Relaxed structures from a DFT study of Ag substituting for Mo at the (112)[1-10] symmetric tilt grain boundary in C11b MoSi2

They can include metastable forms and reference structures, such as a clean host or a free molecule. Learned potentials proposed many of the starting structures, and made any amorphous part.

A bicrystal and its third vector (1 Ag, 55 Mo and 112 Si atoms), relaxed in r2SCAN:
168
Lattice="9.056 0 0 4.528 9.0347 0 0 0 28.2687" pbc="T T T"
Mo 1.132 0.515 0
Mo 5.661 0.515 0
Mo 5.661 5.032 0
Mo 10.189 5.032 0
Si 3.397 4.013 1.13
Si 7.925 4.013 1.13
Si 7.925 8.53 1.129
Si 12.453 8.531 1.13
Si 5.661 2.733 1.343
Si 10.189 2.733 1.343
Si 5.661 7.25 1.343
Si 10.189 7.25 1.343
Mo 3.397 1.691 2.2
Mo 7.925 1.691 2.201
Mo 3.397 6.209 2.201
Mo 7.925 6.209 2.201
Si 1.132 0.557 2.746
Si 5.661 0.557 2.746
Si 5.661 5.074 2.746
Si 10.189 5.074 2.745
Si 3.397 3.954 3.555
Si 7.925 3.954 3.556
Si 7.925 8.471 3.555
Si 12.453 8.471 3.556
Mo 5.66 2.819 4.09
Mo 10.189 2.819 4.09
Mo 5.66 7.336 4.091
Mo 10.189 7.336 4.091
Si 3.397 1.699 4.74
Si 7.925 1.699 4.743
Si 3.397 6.217 4.743
Si 7.925 6.216 4.743
Si 1.133 0.549 5.412
Si 5.661 0.549 5.412
Si 5.661 5.068 5.412
Si 10.188 5.068 5.412
Mo 3.397 3.952 6.088
Mo 7.925 3.952 6.089
Mo 7.925 8.469 6.086
Mo 12.453 8.47 6.09
Si 5.661 2.831 6.701
Si 10.188 2.831 6.701
Si 5.661 7.349 6.704
Si 10.189 7.349 6.703
Si 3.396 1.679 7.388
Si 7.925 1.684 7.399
Si 3.397 6.201 7.394
Si 7.925 6.201 7.395
Mo 1.132 0.562 8.014
Mo 5.662 0.562 8.014
Mo 5.659 5.083 8.012
Mo 10.191 5.083 8.012
Si 3.396 3.966 8.681
Si 7.925 3.971 8.689
Si 7.925 8.482 8.687
Si 12.453 8.484 8.693
Si 5.662 2.815 9.349
Si 10.187 2.816 9.348
Si 5.663 7.332 9.358
Si 10.187 7.332 9.358
Mo 3.396 1.69 10.003
Mo 7.924 1.693 10.012
Mo 3.397 6.206 10.028
Mo 7.925 6.223 10.004
Si 1.128 0.557 10.558
Si 5.666 0.557 10.558
Si 5.669 5.075 10.561
Si 10.181 5.075 10.561
Si 3.396 3.934 11.304
Si 7.925 3.968 11.355
Si 7.925 8.465 11.356
Si 12.453 8.485 11.373
Mo 5.681 2.816 11.87
Mo 10.167 2.816 11.869
Mo 5.667 7.338 11.907
Mo 10.184 7.339 11.907
Si 3.395 1.731 12.67
Si 3.398 6.343 12.721
Si 7.924 1.768 12.774
Si 7.928 6.306 12.767
Si 1.151 0.52 13.001
Si 5.64 0.519 13.001
Si 5.746 5.033 13.007
Si 10.113 5.032 13.008
Ag 3.414 3.877 14.134
Mo 7.926 3.965 14.134
Mo 7.925 8.517 14.134
Mo 12.452 8.507 14.134
Si 1.151 0.52 15.268
Si 5.64 0.519 15.268
Si 5.746 5.033 15.261
Si 10.113 5.032 15.26
Si 7.924 1.768 15.494
Si 3.398 6.343 15.547
Si 7.927 6.306 15.502
Si 3.395 1.731 15.598
Mo 5.681 2.816 16.399
Mo 10.167 2.816 16.4
Mo 5.667 7.338 16.361
Mo 10.184 7.339 16.362
Si 7.925 3.968 16.914
Si 7.925 8.465 16.913
Si 12.453 8.485 16.896
Si 3.396 3.933 16.964
Si 1.128 0.557 17.71
Si 5.665 0.557 17.71
Si 5.668 5.075 17.707
Si 10.18 5.075 17.707
Mo 3.397 6.206 18.24
Mo 3.396 1.689 18.265
Mo 7.924 1.693 18.256
Mo 7.925 6.223 18.265
Si 5.662 2.815 18.92
Si 10.187 2.815 18.92
Si 5.663 7.332 18.911
Si 10.187 7.332 18.911
Si 3.396 3.966 19.588
Si 7.924 3.971 19.579
Si 7.925 8.481 19.581
Si 12.453 8.484 19.576
Mo 1.132 0.562 20.254
Mo 5.662 0.562 20.254
Mo 5.659 5.083 20.256
Mo 10.191 5.083 20.256
Si 3.397 1.679 20.881
Si 7.924 1.684 20.87
Si 3.397 6.201 20.874
Si 7.925 6.201 20.874
Si 5.661 2.831 21.568
Si 10.188 2.831 21.568
Si 5.661 7.349 21.565
Si 10.189 7.349 21.565
Mo 3.397 3.952 22.181
Mo 7.925 3.952 22.179
Mo 7.925 8.469 22.182
Mo 12.453 8.47 22.178
Si 1.133 0.549 22.856
Si 5.661 0.549 22.856
Si 5.661 5.067 22.856
Si 10.188 5.068 22.856
Si 3.397 1.699 23.529
Si 7.925 1.699 23.526
Si 3.397 6.217 23.526
Si 7.925 6.216 23.526
Mo 5.66 2.819 24.178
Mo 10.189 2.819 24.178
Mo 5.661 7.336 24.178
Mo 10.189 7.336 24.178
Si 3.397 3.954 24.713
Si 7.925 3.954 24.712
Si 7.925 8.471 24.714
Si 12.453 8.471 24.713
Si 1.132 0.557 25.523
Si 5.661 0.557 25.523
Si 5.661 5.074 25.523
Si 10.189 5.074 25.523
Mo 3.397 1.691 26.068
Mo 7.925 1.691 26.067
Mo 3.397 6.209 26.068
Mo 7.925 6.208 26.067
Si 5.661 2.733 26.926
Si 10.189 2.733 26.926
Si 5.661 7.25 26.926
Si 10.189 7.25 26.926
Si 3.397 4.013 27.139
Si 7.925 4.013 27.139
Si 7.925 8.53 27.139
Si 12.453 8.531 27.139

A bicrystal and its third vector (1 Ag, 27 Mo and 56 Si atoms), relaxed in r2SCAN:
84
Lattice="4.528 4.5174 -0.0001 -4.528 4.5174 0.0004 -0.0016 0.0008 28.3591" pbc="T T T"
Mo -3.398 5.032 0.002
Mo 1.131 5.032 0.001
Si -1.134 4.011 1.132
Si 3.395 4.012 1.132
Si 1.131 2.732 1.346
Si 1.131 7.25 1.346
Mo -1.134 1.689 2.203
Mo -1.134 6.206 2.203
Si -3.398 5.073 2.749
Si 1.131 5.073 2.748
Si -1.133 3.951 3.558
Si 3.395 3.952 3.559
Mo 1.131 2.817 4.093
Mo 1.131 7.334 4.092
Si -1.132 1.697 4.744
Si -1.132 6.214 4.743
Si -3.396 5.066 5.416
Si 1.132 5.065 5.416
Mo -1.131 3.95 6.091
Mo 3.397 3.951 6.091
Si 1.132 2.829 6.703
Si 1.134 7.347 6.703
Si -1.13 1.682 7.397
Si -1.131 6.196 7.391
Mo -3.396 5.08 8.017
Mo 1.136 5.08 8.017
Si -1.13 3.967 8.69
Si 3.398 3.966 8.687
Si 1.137 2.813 9.352
Si 1.133 7.331 9.352
Mo -1.129 1.693 10.025
Mo -1.129 6.21 10.003
Si -3.398 5.071 10.581
Si 1.141 5.071 10.58
Si 3.4 3.946 11.314
Si -1.128 3.962 11.365
Mo 1.126 2.815 11.882
Mo 1.145 7.332 11.882
Si -1.128 1.814 12.731
Si -1.128 6.262 12.666
Si -3.297 5.053 13.048
Si 1.043 5.052 13.048
Mo -1.127 3.945 14.182
Ag 3.404 3.878 14.178
Si -3.297 5.059 15.315
Si 1.039 5.057 15.315
Si -1.131 1.816 15.632
Si -1.131 6.268 15.698
Mo 1.123 2.821 16.48
Mo 1.142 7.339 16.479
Si -1.132 3.968 16.997
Si 3.395 3.951 17.047
Si -3.403 5.078 17.782
Si 1.137 5.078 17.782
Mo -1.133 1.7 18.337
Mo -1.133 6.216 18.359
Si 1.133 2.82 19.01
Si 1.129 7.338 19.009
Si -1.134 3.975 19.672
Si 3.394 3.973 19.675
Mo -3.401 5.088 20.345
Mo 1.131 5.088 20.345
Si -1.135 1.689 20.965
Si -1.135 6.203 20.971
Si 1.128 2.837 21.659
Si 1.129 7.354 21.659
Mo -1.136 3.958 22.271
Mo 3.392 3.958 22.271
Si -3.4 5.073 22.947
Si 1.128 5.073 22.946
Si -1.136 1.704 23.618
Si -1.136 6.221 23.62
Mo 1.128 2.824 24.27
Mo 1.128 7.341 24.27
Si -1.136 3.958 24.804
Si 3.391 3.959 24.804
Si -3.4 5.079 25.614
Si 1.128 5.078 25.614
Mo -1.136 1.694 26.159
Mo -1.136 6.212 26.16
Si 1.127 2.736 27.016
Si 1.127 7.254 27.016
Si -1.135 4.017 27.23
Si 3.392 4.017 27.23

A bicrystal and its third vector (28 Mo and 56 Si atoms), relaxed in r2SCAN:
84
Lattice="4.528 4.5174 0 -4.528 4.5174 0 0 0 28.2001" pbc="T T T"
Mo -3.396 5.033 0
Mo 1.132 5.033 0
Si -1.132 4.014 1.13
Si 3.396 4.014 1.13
Si 1.132 2.734 1.343
Si 1.132 7.251 1.343
Mo -1.132 1.692 2.201
Mo -1.132 6.209 2.201
Si -3.396 5.076 2.746
Si 1.132 5.076 2.746
Si -1.132 3.955 3.556
Si 3.396 3.955 3.556
Mo 1.132 2.82 4.09
Mo 1.132 7.337 4.09
Si -1.132 1.701 4.743
Si -1.132 6.218 4.743
Si -3.396 5.068 5.412
Si 1.132 5.068 5.412
Mo -1.132 3.953 6.088
Mo 3.396 3.953 6.088
Si 1.132 2.833 6.703
Si 1.132 7.35 6.703
Si -1.132 1.684 7.397
Si -1.132 6.202 7.397
Mo -3.396 5.082 8.012
Mo 1.132 5.082 8.012
Si -1.132 3.967 8.688
Si 3.396 3.967 8.688
Si 1.132 2.817 9.357
Si 1.132 7.334 9.357
Mo -1.132 1.697 10.01
Mo -1.132 6.215 10.01
Si -3.396 5.08 10.544
Si 1.132 5.08 10.544
Si -1.132 3.959 11.354
Si 3.396 3.959 11.354
Mo 1.132 2.826 11.899
Mo 1.132 7.343 11.899
Si -1.132 1.784 12.757
Si -1.132 6.301 12.757
Si -3.396 5.021 12.97
Si 1.132 5.021 12.97
Mo -1.132 4.002 14.1
Mo 3.396 4.002 14.1
Si -3.396 5.021 15.23
Si 1.132 5.021 15.23
Si -1.132 1.784 15.444
Si -1.132 6.301 15.444
Mo 1.132 2.826 16.301
Mo 1.132 7.343 16.301
Si -1.132 3.959 16.846
Si 3.396 3.959 16.846
Si -3.396 5.08 17.656
Si 1.132 5.08 17.656
Mo -1.132 1.697 18.19
Mo -1.132 6.215 18.19
Si 1.132 2.817 18.843
Si 1.132 7.334 18.843
Si -1.132 3.967 19.512
Si 3.396 3.967 19.512
Mo -3.396 5.082 20.188
Mo 1.132 5.082 20.188
Si -1.132 1.684 20.803
Si -1.132 6.202 20.803
Si 1.132 2.833 21.497
Si 1.132 7.35 21.497
Mo -1.132 3.953 22.112
Mo 3.396 3.953 22.112
Si -3.396 5.068 22.788
Si 1.132 5.068 22.788
Si -1.132 1.701 23.457
Si -1.132 6.218 23.457
Mo 1.132 2.82 24.11
Mo 1.132 7.337 24.11
Si -1.132 3.955 24.644
Si 3.396 3.955 24.644
Si -3.396 5.076 25.454
Si 1.132 5.076 25.454
Mo -1.132 1.692 26
Mo -1.132 6.209 26
Si 1.132 2.734 26.857
Si 1.132 7.251 26.857
Si -1.132 4.014 27.07
Si 3.396 4.014 27.07

A bicrystal and its third vector (MoSi2), relaxed in r2SCAN:
{"group": "Pmmn", "origin": 2, "cell": {"a": 4.528, "b": 28.2, "c": 4.517}, "sites": [["Mo", "2a", 0.25, 0.25, 0.1142], ["Mo", "4e", 0.25, 0.105, 0.6242], ["Mo", "4e", 0.25, 0.5341, 0.1249], ["Mo", "4e", 0.25, 0.672, 0.6255], ["Si", "4e", 0.25, 0.0123, 0.6271], ["Si", "4e", 0.25, 0.0581, 0.1219], ["Si", "4e", 0.25, 0.1526, 0.1236], ["Si", "4e", 0.25, 0.2024, 0.6052], ["Si", "4e", 0.25, 0.5818, 0.6235], ["Si", "4e", 0.25, 0.6239, 0.1245], ["Si", "4e", 0.25, 0.7099, 0.1114]]}
